Relaxed surfaces of InTeTa8 (P42/m)

Miller indices refer to the conventional cell with roughly a = 11.8 Å, c = 5.3 Å. A slab's termination, or an adsorbate's site, needn't be the most stable one. Unless it was free, the lattice is the bulk crystal's, which may come from another functional.

A (100) slab (8 In, 64 Ta and 8 Te atoms), relaxed in r2SCAN+rVV10 with the first 22 atoms held:
80
Lattice="10.5307 0 0 0 11.7763 0 0 0 26.6763" pbc="T T F"
Ta 0 2.311 11.566
Ta 5.265 2.311 11.566
Te 0 7.078 12.197
Te 5.265 7.078 12.197
Ta 0 0.004 12.729
Ta 5.265 0.004 12.729
Ta 2.633 1.787 13.368
Ta 7.898 1.787 13.368
Ta 1.333 4.749 13.379
Ta 3.932 4.749 13.379
Ta 6.599 4.749 13.379
Ta 9.197 4.749 13.379
Ta 2.633 7.631 13.401
Ta 7.898 7.631 13.401
In 2.633 10.597 13.35
In 7.898 10.597 13.35
Ta 0 9.433 13.925
Ta 5.265 9.433 13.925
In 0 2.361 14.532
In 5.265 2.361 14.532
Ta 0 7.046 15.132
Ta 5.265 7.046 15.132
Te 0 4.633 7.471
Ta 0 9.68 8.309
Ta 5.265 9.676 8.287
Te 2.64 8.21 8.467
Te 7.891 8.21 8.467
Ta 2.621 11.153 8.642
Ta 7.91 11.153 8.642
Ta 2.713 5.081 8.73
Ta 7.817 5.081 8.73
Ta 1.355 2.389 8.843
Ta 9.176 2.389 8.843
Ta 3.939 2.347 8.854
Ta 6.592 2.347 8.854
Ta 0 7.184 9.329
Ta 5.265 7.162 9.334
Ta 0 0.041 9.809
Ta 5.265 0.015 9.83
Ta 5.265 4.711 10.235
Ta 0 4.747 10.384
Ta 2.603 6.44 10.937
Ta 7.928 6.44 10.937
Ta 1.307 9.429 10.936
Ta 3.958 9.411 10.929
Ta 6.573 9.411 10.929
Ta 9.224 9.429 10.936
Ta 2.636 0.562 10.966
Ta 7.895 0.562 10.966
Te 2.641 3.523 11.115
Te 7.89 3.523 11.115
Ta 2.625 5.863 15.655
Ta 7.906 5.863 15.655
Ta 2.632 8.812 15.724
Ta 7.899 8.812 15.724
Ta 1.322 0.019 15.812
Ta 3.947 0.045 15.807
Ta 6.584 0.045 15.807
Ta 9.209 0.019 15.812
Ta 2.649 2.954 15.793
Ta 7.882 2.954 15.793
Ta 5.265 4.702 16.252
Ta 0 4.718 16.429
In 0 9.385 16.886
In 5.265 9.394 16.872
Ta 0 2.296 17.426
Ta 5.265 2.319 17.442
Ta 3.888 7.031 17.835
Ta 6.642 7.031 17.835
Ta 1.328 6.998 17.854
Ta 9.202 6.998 17.854
Ta 2.633 10.165 17.948
Ta 7.898 10.165 17.948
Ta 2.583 4.351 18
Ta 7.948 4.351 18
In 2.631 1.309 18.397
In 7.899 1.309 18.397
Ta 0 11.72 18.419
Ta 5.265 11.698 18.42
Te 5.265 4.802 19.172

A (101) slab (12 In, 96 Ta and 12 Te atoms), relaxed in r2SCAN+rVV10:
120
Lattice="11.7763 0 0 0 12.8998 0 0 0 28.8472" pbc="T T F"
Te 8.411 5.362 7.52
Ta 7.268 2.475 7.647
In 2.262 11.818 7.618
Ta 6.985 12.484 7.802
Ta 11.347 5.593 7.957
Ta 9.642 8.04 8.03
Ta 5.513 5.515 8.078
Ta 9.363 11.278 8.193
In 1.259 3.17 8.316
Ta 11.597 0.394 8.451
Te 6.938 9.608 8.581
Ta 11.668 10.267 8.581
Ta 10.089 3.339 8.746
Ta 4.245 3.349 8.78
Ta 2.559 5.862 8.822
Ta 2.317 9.188 8.998
Ta 4.606 11.21 9.283
Ta 8.894 1.109 9.515
Ta 2.978 1.102 9.572
Ta 5.868 1.081 9.571
Ta 0.056 7.579 9.591
Ta 4.605 7.973 9.563
Ta 7.088 3.769 9.823
Ta 7.071 7.011 9.854
Ta 9.47 5.94 10.312
Ta 9.401 9.145 10.321
Ta 1.735 11.871 10.512
Ta 7.614 11.858 10.502
Ta 0.091 1.685 10.713
Ta 0.037 4.863 10.659
In 10.578 11.875 10.74
Te 4.718 5.364 10.761
Ta 2.383 3.74 11.161
Ta 2.337 7.016 11.22
Ta 6.45 9.684 11.539
In 9.461 3.212 11.558
Ta 0.569 9.672 11.563
Te 3.479 9.737 11.586
Ta 4.752 12.364 11.671
Ta 4.75 2.656 11.761
Ta 7.066 1.628 12.25
Ta 7.086 4.785 12.317
In 2.384 1.063 12.474
Ta 5.317 7.538 12.541
Te 8.249 7.489 12.5
Ta 11.182 7.538 12.476
Ta 9.415 10.138 12.811
Ta 9.42 0.544 12.853
Ta 0.022 2.609 13.25
Ta 11.765 12.373 13.315
In 1.184 5.324 13.352
Te 7.071 11.829 13.411
Ta 10.005 5.375 13.493
Ta 4.135 5.347 13.552
Ta 2.332 8.051 13.702
Ta 2.301 11.292 13.74
Ta 4.749 0.545 14.154
Ta 4.699 10.189 14.198
Ta 2.988 3.205 14.418
Ta 5.888 3.224 14.424
Ta 8.788 3.242 14.43
Ta 0 9.674 14.424
Ta 7.077 9.158 14.649
Ta 7.028 5.902 14.693
Ta 9.475 8.055 15.107
Ta 9.444 11.296 15.145
Ta 7.642 1.1 15.296
Ta 1.772 1.073 15.354
Te 4.705 7.519 15.436
In 10.592 1.123 15.495
Ta 0.012 6.974 15.532
Ta 11.754 3.839 15.598
Ta 2.357 5.904 15.994
Ta 2.361 9.209 16.036
Ta 6.46 11.809 16.306
Te 3.528 11.859 16.347
In 9.392 5.385 16.373
Ta 0.594 11.809 16.371
Ta 4.69 1.662 16.53
Ta 4.71 4.82 16.597
Ta 7.027 3.791 17.086
Ta 7.025 6.983 17.176
In 2.315 3.235 17.289
Te 8.297 9.61 17.261
Ta 5.326 9.663 17.308
Ta 11.207 9.676 17.284
Ta 9.44 12.331 17.628
Ta 9.394 2.707 17.686
Te 7.059 1.084 18.087
Ta 11.685 4.763 18.134
In 1.198 7.472 18.107
Ta 11.739 1.584 18.188
Ta 4.163 7.489 18.345
Ta 10.041 7.476 18.336
Ta 2.306 0.508 18.536
Ta 2.375 10.202 18.526
Ta 4.688 2.678 19.024
Ta 4.706 12.337 18.994
Ta 2.882 5.339 19.332
Ta 8.798 5.346 19.275
Ta 5.908 5.367 19.277
Ta 7.171 11.375 19.285
Ta 11.72 11.769 19.256
Ta 7.17 8.138 19.564
Ta 9.459 10.159 19.849
Ta 9.218 0.585 20.025
Ta 1.687 3.109 20.101
Ta 7.532 3.098 20.068
Ta 0.108 9.08 20.266
Te 4.839 9.739 20.266
Ta 0.18 6.054 20.397
In 10.517 3.277 20.532
Ta 2.413 8.069 20.654
Ta 6.263 0.933 20.77
Ta 2.134 11.307 20.817
Ta 0.429 0.854 20.89
Ta 4.791 6.863 21.045
Ta 4.508 3.973 21.2
In 9.514 7.53 21.229
Te 3.366 1.085 21.327

A (431) slab (20 In, 160 Ta and 20 Te atoms), relaxed in r2SCAN+rVV10:
200
Lattice="17.4668 0 0 -3.1781 19.4447 0 0 0 24.6415" pbc="T T F"
Ta 10.407 2.279 7.741
Ta 9.94 7.279 7.734
Ta -1.212 11.155 7.743
Ta 5.47 14.884 7.699
Ta 0.997 17.619 7.702
Ta 3.635 3.359 7.818
In 6.521 3.793 7.797
Ta -0.66 6.163 7.768
In 12.836 7.707 7.846
Ta 5.775 10.035 7.752
Ta 11.995 13.911 7.781
Ta 11.513 18.864 7.793
In 5.58 19.3 7.787
Te 0.095 0.048 7.912
Te 15.053 3.765 7.934
In 10.291 11.53 7.854
Ta 7.148 6.725 8.022
Te 3.899 7.753 7.983
Ta 0.987 8.387 8.025
Te 1.704 11.686 7.973
Ta 7.434 12.44 8.029
Ta 5.889 0.623 8.055
Ta 0.782 2.929 8.071
Ta 12.233 4.52 8.064
Ta 13.454 10.626 8.051
Ta 2.139 14.576 8.054
Ta 8.118 15.438 8.073
Ta -0.714 15.458 8.074
Ta 13.843 16.206 8.066
Ta 8.544 18.311 8.112
Ta 2.919 0.955 8.603
Ta 12.894 1.692 8.646
Ta 15.625 8.689 8.644
Ta 8.202 9.46 8.605
Ta 14.546 13.395 8.647
Ta 9.285 4.821 8.673
Ta 1.768 5.59 8.714
Ta 4.527 12.585 8.668
Ta 10.858 16.478 8.715
Ta 3.425 17.311 8.654
Ta 5.975 16.99 9.547
Ta -1.214 17.997 9.533
Ta 15.421 1.431 9.633
Ta 8.378 2.422 9.632
Ta -0.415 13.153 9.611
Ta 4.35 5.366 9.655
Ta 14.716 6.346 9.722
Ta 10.641 9.248 9.674
Ta 3.649 10.264 9.677
Ta 9.93 14.171 9.694
Ta 5.143 2.251 10.026
Ta 10.717 0.327 10.067
Ta -0.408 4.216 10.108
Ta 11.53 6.126 10.07
Ta 5.975 8.074 10.124
Ta 0.412 10.03 10.118
Ta 12.309 11.971 10.053
Ta 6.81 13.915 10.129
Ta 1.2 15.85 10.091
Ta 13.116 17.834 10.092
Ta 6.376 11.011 10.222
Ta 15.121 11.02 10.228
In 11.103 3.214 10.327
In 8.748 7.121 10.316
In 4.035 14.939 10.251
Te 12.718 14.885 10.306
In 1.517 18.758 10.297
Te 10.295 18.827 10.33
Te 2.421 3.246 10.352
Te -0.015 7.142 10.366
Ta 7.479 0.107 10.547
Ta 6.731 5.027 10.648
Ta 13.132 8.914 10.644
Ta -1.993 15.726 10.558
Ta 8.333 16.727 10.608
Ta 0.377 1.191 10.694
Ta 13.853 4.085 10.68
Ta 2.788 7.956 10.734
Ta 9.104 11.828 10.717
Ta 2.03 12.856 10.683
Ta 8.354 9.573 11.75
Ta 4.399 12.446 11.737
Ta 14.711 13.429 11.725
Ta 2.769 0.807 11.802
Ta 9.077 4.637 11.771
Ta 2.045 5.688 11.776
Ta 15.454 8.591 11.756
Ta 10.72 16.344 11.763
Ta 3.609 17.351 11.799
Ta 13.139 1.802 11.867
In 7.144 2.539 12.291
Te 15.857 2.62 12.33
Ta 4.763 6.483 12.321
Ta 13.497 6.483 12.321
Ta 10.818 7.484 12.272
Ta 5.097 9.386 12.261
Te 11.137 10.347 12.312
Ta -0.386 11.391 12.27
Ta 11.452 13.246 12.336
In -0.01 14.258 12.341
Ta 6.019 15.291 12.324
Ta 0.33 17.12 12.318
Te -2.364 18.131 12.289
In 6.359 18.153 12.301
Ta 12.364 19.165 12.306
Ta 9.913 1.576 12.372
Ta 4.43 3.58 12.38
Ta 16.176 5.483 12.369
In 2.383 10.428 12.351
Te 8.713 14.28 12.353
Ta 13.855 11.165 12.775
Ta 6.758 12.159 12.84
Ta 2.74 15.06 12.842
Ta 5.128 0.521 12.904
Ta 1.173 3.393 12.892
Ta 11.54 4.375 12.886
Ta 7.482 7.278 12.866
Ta 0.45 8.329 12.87
Ta 13.095 16.067 12.878
Ta 9.105 18.982 12.917
Ta 0.423 1.139 13.925
Ta 6.739 5.01 13.908
Ta 9.15 11.776 13.947
Ta 7.497 0.111 13.959
Ta 13.862 4.052 13.998
Ta 2.796 7.939 13.994
Ta 13.141 8.882 13.961
Ta -1.984 15.684 14.034
Ta 2.048 12.86 14.095
Ta 8.342 16.685 14.083
In 0.779 5.845 14.325
Te 9.542 5.825 14.276
Te 7.106 9.721 14.29
In -1.576 9.753 14.315
Te 13.521 13.584 14.311
In 4.832 13.654 14.345
Te 11.098 17.526 14.335
Ta 11.872 1.947 14.414
Ta 3.151 1.955 14.419
In 2.314 17.472 14.39
Ta 9.115 2.937 14.524
Ta 3.552 4.892 14.518
Ta 9.935 8.75 14.534
Ta 10.7 14.577 14.549
Ta -0.461 18.496 14.513
Ta 14.685 0.996 14.589
Ta 15.464 6.841 14.572
Ta 4.384 10.715 14.615
Ta -1.19 12.639 14.575
Ta 5.149 16.561 14.551
Ta 12.278 6.621 14.919
Ta 13.886 18.24 14.948
Ta 5.878 2.702 14.965
Ta 16.352 3.719 14.967
Ta 5.177 7.601 14.986
Ta 1.149 10.545 15.009
Ta 11.573 11.536 15.008
Ta 6.764 19.258 15.031
Ta 7.563 14.415 15.109
Ta 0.374 15.421 15.095
Ta 7.759 7.376 15.927
Ta 12.958 15.933 15.927
Ta 5 0.382 15.973
Ta 1.325 3.507 16.037
Ta 11.369 4.278 15.997
Ta 0.242 8.146 15.968
Ta 14.1 11.275 15.996
Ta 6.608 12.011 16.039
Ta 2.924 15.1 15.988
Ta 9.27 19.016 15.995
Ta -2.195 14.101 16.529
Ta 2.093 0.526 16.612
Ta 13.54 2.341 16.59
Ta 8.54 4.58 16.617
Ta 2.379 6.242 16.619
Ta 14.76 8.447 16.577
Ta 8.745 10.038 16.57
Ta 3.638 12.344 16.587
Ta 9.973 16.205 16.575
Ta -1.769 16.973 16.569
Ta 7.063 16.953 16.568
Ta 4.21 17.836 16.588
Te 7.823 1.28 16.668
Te 5.628 5.213 16.658
Te 11.941 9.201 16.707
Te 9.432 12.919 16.73
In 16.703 1.436 16.788
In 14.158 5.259 16.796
In 3.006 9.173 16.845
Ta 5.892 9.607 16.824
Ta 12.303 13.547 16.848
Ta 10.739 1.812 16.898
Ta 3.752 2.931 16.889
Ta -0.413 5.688 16.907
Ta 10.187 6.803 16.874
Ta -0.88 10.687 16.9
In 0.769 13.111 16.855
Ta 5.352 14.792 16.94
Ta 0.879 17.528 16.942
Ta 11.821 18.5 16.86

A (110) slab (16 In, 128 Ta and 16 Te atoms), relaxed in r2SCAN+rVV10 with the first 76 atoms held:
160
Lattice="5.2653 0 0 0 33.3085 0 0 0 31.5557" pbc="T T F"
Ta 2.633 11.262 12.042
Ta 0 15.357 12.049
Ta 2.633 27.917 12.042
Ta 0 32.011 12.049
Ta 2.633 4.164 12.451
Ta 0 12.491 12.451
Ta 2.633 20.818 12.451
Ta 0 29.145 12.451
Ta 0 9.624 12.852
Ta 2.633 13.719 12.859
Ta 0 26.279 12.852
Ta 2.633 30.373 12.859
Ta 1.333 6.619 13.294
Ta 3.932 6.619 13.294
Ta 1.333 23.273 13.294
Ta 3.932 23.273 13.294
Ta 0 3.755 13.679
Ta 2.633 16.261 13.694
Ta 0 20.409 13.679
Ta 2.633 32.915 13.694
In 0 0.836 14.111
Te 2.633 9.164 14.095
In 0 17.49 14.111
Te 2.633 25.818 14.095
Ta 2.633 2.111 14.508
Ta 0 14.548 14.503
Ta 2.633 18.765 14.508
Ta 0 31.202 14.503
Ta 1.299 11.647 14.906
Ta 3.966 11.647 14.906
Ta 1.299 28.301 14.906
Ta 3.966 28.301 14.906
Ta 2.633 4.565 15.317
Ta 2.633 21.22 15.317
Ta 0 8.77 15.379
Ta 0 25.424 15.379
Te 0 5.808 15.777
In 2.633 14.151 15.779
Te 0 22.462 15.777
In 2.633 30.805 15.779
Ta 0 2.92 16.221
Ta 2.633 7.092 16.171
Ta 0 19.575 16.221
Ta 2.633 23.746 16.171
Ta 1.316 0 16.614
Ta 3.949 0 16.614
Ta 1.316 16.654 16.614
Ta 3.949 16.654 16.614
Ta 0 13.734 17.008
Ta 0 30.388 17.008
Ta 2.633 9.562 17.057
Ta 2.633 26.217 17.057
In 2.633 2.504 17.45
In 2.633 19.158 17.45
Te 0 10.846 17.451
Te 0 27.501 17.451
Ta 0 7.884 17.85
Ta 0 24.538 17.85
Ta 2.633 12.089 17.911
Ta 2.633 28.743 17.911
Ta 1.299 5.007 18.323
Ta 3.966 5.007 18.323
Ta 1.299 21.662 18.323
Ta 3.966 21.662 18.323
Ta 0 2.106 18.725
Ta 2.633 14.543 18.72
Ta 0 18.76 18.725
Ta 2.633 31.197 18.72
Te 2.633 7.49 19.133
In 0 15.819 19.118
Te 2.633 24.144 19.133
In 0 32.473 19.118
Ta 2.633 0.393 19.535
Ta 0 12.9 19.549
Ta 2.633 17.048 19.535
Ta 0 29.554 19.549
In 2.633 5.956 7.445
Te 0 30.703 7.43
Ta 0 27.821 7.96
Ta 0 11.69 8.093
Ta 2.633 31.763 8.233
Ta 2.633 15.14 8.268
Ta 1.273 8.364 8.496
Ta 3.992 8.364 8.496
Ta 1.247 24.99 8.485
Ta 4.018 24.99 8.485
Ta 0 5.709 8.674
Ta 0 22.371 8.705
Ta 2.633 1.011 8.911
Ta 2.633 17.665 8.896
Te 0 19.148 8.946
Te 0 2.552 8.967
In 2.633 10.917 8.966
In 2.633 27.512 9.039
Ta 0 16.161 9.374
Ta 0 32.893 9.386
Ta 2.633 3.771 9.558
Ta 2.633 20.329 9.68
Ta 1.296 13.357 10.019
Ta 3.97 13.357 10.019
Ta 1.313 29.961 10.039
Ta 3.952 29.961 10.039
Ta 2.633 22.876 10.23
Ta 0 10.452 10.321
Ta 2.633 6.221 10.385
Ta 0 27.046 10.35
In 0 7.488 10.908
Te 2.633 15.802 10.942
In 0 24.119 10.92
Te 2.633 32.435 10.932
Ta 0 21.209 11.146
Ta 0 4.559 11.162
Ta 2.633 8.74 11.202
Ta 2.633 25.357 11.229
Ta 1.332 1.706 11.553
Ta 3.933 1.706 11.553
Ta 1.332 18.358 11.564
Ta 3.933 18.358 11.564
Ta 1.332 10.009 19.997
Ta 3.933 10.009 19.997
Ta 1.331 26.677 19.996
Ta 3.934 26.677 19.996
Ta 2.633 2.926 20.397
Ta 2.633 19.566 20.395
Ta 0 7.097 20.452
Ta 0 23.769 20.456
Ta 0 4.184 20.721
Ta 2.633 12.479 20.698
Ta 0 20.857 20.702
Ta 2.633 29.171 20.709
Ta 0 1.301 21.159
Ta 2.633 5.441 21.22
Ta 0 17.945 21.261
Ta 2.633 22.084 21.371
Ta 1.315 14.889 21.566
Ta 3.95 14.889 21.566
Ta 1.341 31.623 21.568
Ta 3.924 31.623 21.568
Ta 2.633 24.662 21.916
Ta 2.633 8.001 21.983
Ta 0 12.163 22.159
Ta 0 28.703 22.161
Te 2.633 0.803 22.471
Te 2.633 17.42 22.527
In 0 9.159 22.702
Ta 2.633 10.589 22.711
Ta 2.633 27.213 22.665
Ta 0 22.684 22.811
In 0 25.792 22.762
Ta 0 6.03 22.902
Ta 1.3 20.038 23
Ta 3.966 20.038 23
Ta 1.271 3.375 23.12
Ta 3.994 3.375 23.12
Ta 2.633 13.223 23.313
Ta 0 16.37 23.41
Ta 2.633 29.833 23.355
Ta 0 0.687 23.605
Te 0 30.949 24.109
In 2.633 5.804 24.154

A (100) slab (4 In, 32 Ta and 4 Te atoms), relaxed in r2SCAN+rVV10 with the first 16 atoms held:
40
Lattice="5.2653 0 0 0 11.7763 0 0 0 26.0458" pbc="T T F"
Ta 0 2.311 10.936
Te 0 7.078 11.566
Ta 0 0.004 12.099
Ta 2.633 1.787 12.738
Ta 1.333 4.749 12.748
Ta 3.932 4.749 12.748
In 2.633 10.597 12.72
Ta 2.633 7.631 12.77
Ta 0 9.433 13.294
In 0 2.361 13.902
Ta 0 7.046 14.501
Ta 1.316 0 15.081
Ta 3.949 0 15.081
Ta 2.633 2.982 15.085
Ta 2.633 5.888 15.081
Ta 2.633 8.794 15.077
Ta 0 9.663 7.663
Te 2.633 8.188 7.823
Ta 2.633 11.131 8.01
Ta 2.633 5.1 8.118
Ta 1.346 2.357 8.217
Ta 3.92 2.357 8.217
Ta 0 7.193 8.725
Ta 0 0.026 9.187
Ta 0 4.708 9.587
Ta 2.633 0.577 10.324
Ta 2.633 6.453 10.31
Ta 1.306 9.422 10.303
Ta 3.959 9.422 10.303
Te 2.633 3.539 10.481
Ta 0 4.704 15.627
In 0 9.393 16.227
Ta 0 2.311 16.773
Ta 1.354 7.047 17.254
Ta 3.912 7.047 17.254
Ta 2.633 10.114 17.325
Ta 2.633 4.345 17.383
In 2.633 1.269 17.665
Ta 0 11.699 17.743
Te 0 4.767 18.559

A (312) slab (20 In, 160 Ta and 20 Te atoms), relaxed in r2SCAN+rVV10:
200
Lattice="17.4668 0 0 3.1745 19.4469 0 0 0 24.631" pbc="T T F"
Ta 1.731 1.304 7.742
Ta 6.014 4.114 7.736
Ta 12.778 5.21 7.744
Ta 6.558 9.354 7.713
Ta 11.018 12.016 7.74
Ta 12.308 0.19 7.754
In 8.881 3.661 7.837
In 11.14 7.627 7.793
Ta 17.066 8.022 7.795
Ta 17.607 12.956 7.751
Ta 4.39 15.772 7.754
Ta 11.302 16.924 7.808
In 18.359 19.212 7.825
Te 17.357 3.628 7.95
Ta 3.219 4.485 7.937
Te 2.506 7.398 7.915
In 15.844 15.3 7.87
Te 9.457 19.212 7.917
Ta 14.496 2.928 8.007
Ta 12.965 14.465 8.015
Te 7.28 15.221 7.957
Ta 9.489 0.732 8.074
Ta 8.293 6.849 8.057
Ta 14.104 8.618 8.112
Ta 2.017 10.731 8.106
Ta 4.863 11.506 8.089
Ta 13.671 11.475 8.078
Ta 7.741 12.325 8.055
Ta 18.995 16.312 8.084
Ta 6.588 18.456 8.063
Ta 4.186 1.885 8.599
Ta 11.652 2.657 8.622
Ta 15.251 5.78 8.644
Ta 5.299 6.521 8.625
Ta 8.97 9.645 8.668
Ta 16.417 10.442 8.706
Ta 2.643 13.535 8.672
Ta 10.073 14.334 8.697
Ta 13.759 17.375 8.658
Ta 3.691 18.179 8.669
Ta 6.728 2.098 9.6
Ta 17.769 6.019 9.61
Ta 4.348 8.944 9.592
Ta 11.53 9.903 9.619
Ta 15.483 12.778 9.635
Ta 5.156 13.754 9.605
Ta 9.135 16.639 9.648
Ta 16.226 17.675 9.63
Ta 17.11 1.06 9.664
Ta 10.766 5.015 9.663
Ta 1.983 3.274 10.04
Ta 7.519 5.237 10.022
Ta 17.898 14.913 10.039
Ta 13.893 1.323 10.078
Ta 13.093 7.176 10.105
Ta 18.676 9.097 10.062
Ta 6.758 11.111 10.138
Ta 12.375 12.957 10.121
Ta 5.981 16.869 10.107
Ta 11.521 18.8 10.08
Ta 2.372 0.337 10.231
Ta 11.117 0.308 10.234
In 4.779 4.213 10.281
Te 13.462 4.227 10.291
Te 15.88 8.136 10.326
In 7.082 8.176 10.276
Te 9.597 11.984 10.273
In 18.257 12.023 10.341
In 3.224 15.861 10.346
Te 11.949 15.881 10.329
Ta 9.147 2.4 10.62
Ta 9.886 7.326 10.6
Ta 3.548 11.17 10.637
Ta 18.68 17.937 10.596
Ta 16.224 3.387 10.687
Ta 2.785 6.326 10.674
Ta 13.89 10.198 10.673
Ta 7.562 14.064 10.744
Ta 14.699 15.059 10.704
Ta 8.294 18.982 10.671
Ta 4.362 1.779 11.712
Ta 11.467 2.756 11.696
Ta 15.464 5.679 11.734
Ta 5.108 6.704 11.75
Ta 9.201 9.547 11.743
Ta 16.295 10.531 11.807
Ta 2.829 13.452 11.824
Ta 9.939 14.458 11.768
Ta 13.927 17.351 11.793
Ta 3.569 18.339 11.808
Ta 1.111 1.939 12.227
Te 15.849 0.931 12.291
In 7.123 0.964 12.309
Ta 6.792 3.83 12.289
Te 0.814 4.851 12.283
In 9.495 4.886 12.273
Ta 12.246 5.92 12.293
Ta 17.998 7.747 12.28
Ta 3.176 8.753 12.315
Ta 11.91 8.753 12.315
Ta 11.573 11.586 12.338
Te 5.538 12.655 12.348
Ta 17.027 13.676 12.342
In 16.696 16.541 12.322
Te 7.97 16.574 12.34
Ta 16.257 19.421 12.258
Ta 5.821 9.759 12.351
In 14.324 12.619 12.358
Ta 5.242 15.567 12.404
Ta 10.737 17.532 12.373
Ta 9.892 0.155 12.838
Ta 3.524 4.054 12.807
Ta 7.524 6.974 12.824
Ta 5.958 18.614 12.823
Ta 13.88 3.047 12.863
Ta 14.618 7.959 12.888
Ta 18.711 10.801 12.881
Ta 8.355 11.827 12.897
Ta 12.352 14.75 12.935
Ta 19.458 15.727 12.919
Ta 9.121 2.447 13.927
Ta 16.257 3.442 13.887
Ta 7.595 14.119 13.944
Ta 2.804 6.336 13.994
Ta 9.93 7.308 13.958
Ta 13.933 10.18 14.031
Ta 3.568 11.18 13.957
Ta 14.672 15.105 14.011
Ta 18.7 17.971 13.959
Ta 8.314 19.015 14.035
In 3.128 1.645 14.285
Te 11.87 1.625 14.302
In 5.562 5.483 14.29
Te 7.939 9.37 14.305
Te 10.358 13.279 14.34
In 19.04 13.292 14.35
Te 14.222 5.522 14.358
In 16.738 9.33 14.355
Ta 3.981 17.168 14.4
Ta 12.702 17.197 14.397
Ta 0.372 0.637 14.524
Ta 11.445 4.548 14.51
Ta 17.061 6.395 14.493
Ta 10.726 10.33 14.526
Ta 5.921 2.593 14.592
Ta 5.143 8.408 14.569
Ta 16.3 12.269 14.609
Ta 4.369 14.232 14.591
Ta 9.927 16.183 14.553
Ta 15.472 18.153 14.551
Ta 14.684 0.866 14.983
Ta 1.197 3.752 15.026
Ta 8.336 4.727 14.996
Ta 12.289 7.603 15.012
Ta 2.005 8.562 15.039
Ta 6.051 11.487 15.021
Ta 13.053 12.491 14.968
Ta 17.091 15.407 15.031
Ta 6.71 16.445 14.967
Ta 10.767 19.278 15.001
Ta 13.746 3.172 15.934
Ta 7.402 7.063 15.925
Ta 10.06 0.131 15.973
Ta 3.709 3.971 15.959
Ta 14.849 7.86 15.963
Ta 18.52 10.984 16.006
Ta 8.568 11.726 15.987
Ta 12.168 14.849 16.009
Ta 19.633 15.621 16.032
Ta 5.836 18.773 15.962
Ta 4.824 1.194 16.547
Ta 1.489 6 16.542
Ta 4.335 6.774 16.525
Ta 9.715 8.887 16.519
Ta 10.855 3.04 16.616
Ta 16.078 5.181 16.576
Ta 10.149 6.03 16.553
Ta 15.526 10.656 16.574
Ta 9.323 14.578 16.624
Ta 14.33 16.774 16.557
Ta 20.406 18.497 16.568
Te 16.539 2.284 16.674
Te 3.847 10.107 16.716
Ta 3.133 13.021 16.694
Te 6.463 13.878 16.681
Te 17.537 17.741 16.714
Ta 12.517 0.582 16.823
In 7.976 2.205 16.761
Ta 6.753 9.484 16.836
In 12.679 9.879 16.838
In 14.939 13.845 16.794
In 8.635 17.741 16.806
Ta 1.963 1.733 16.877
Ta 6.212 4.55 16.88
Ta 12.802 5.49 16.891
Ta 17.261 8.152 16.918
Ta 11.041 12.295 16.887
Ta 17.805 13.392 16.895
Ta 4.621 16.202 16.889
Ta 11.511 17.316 16.877
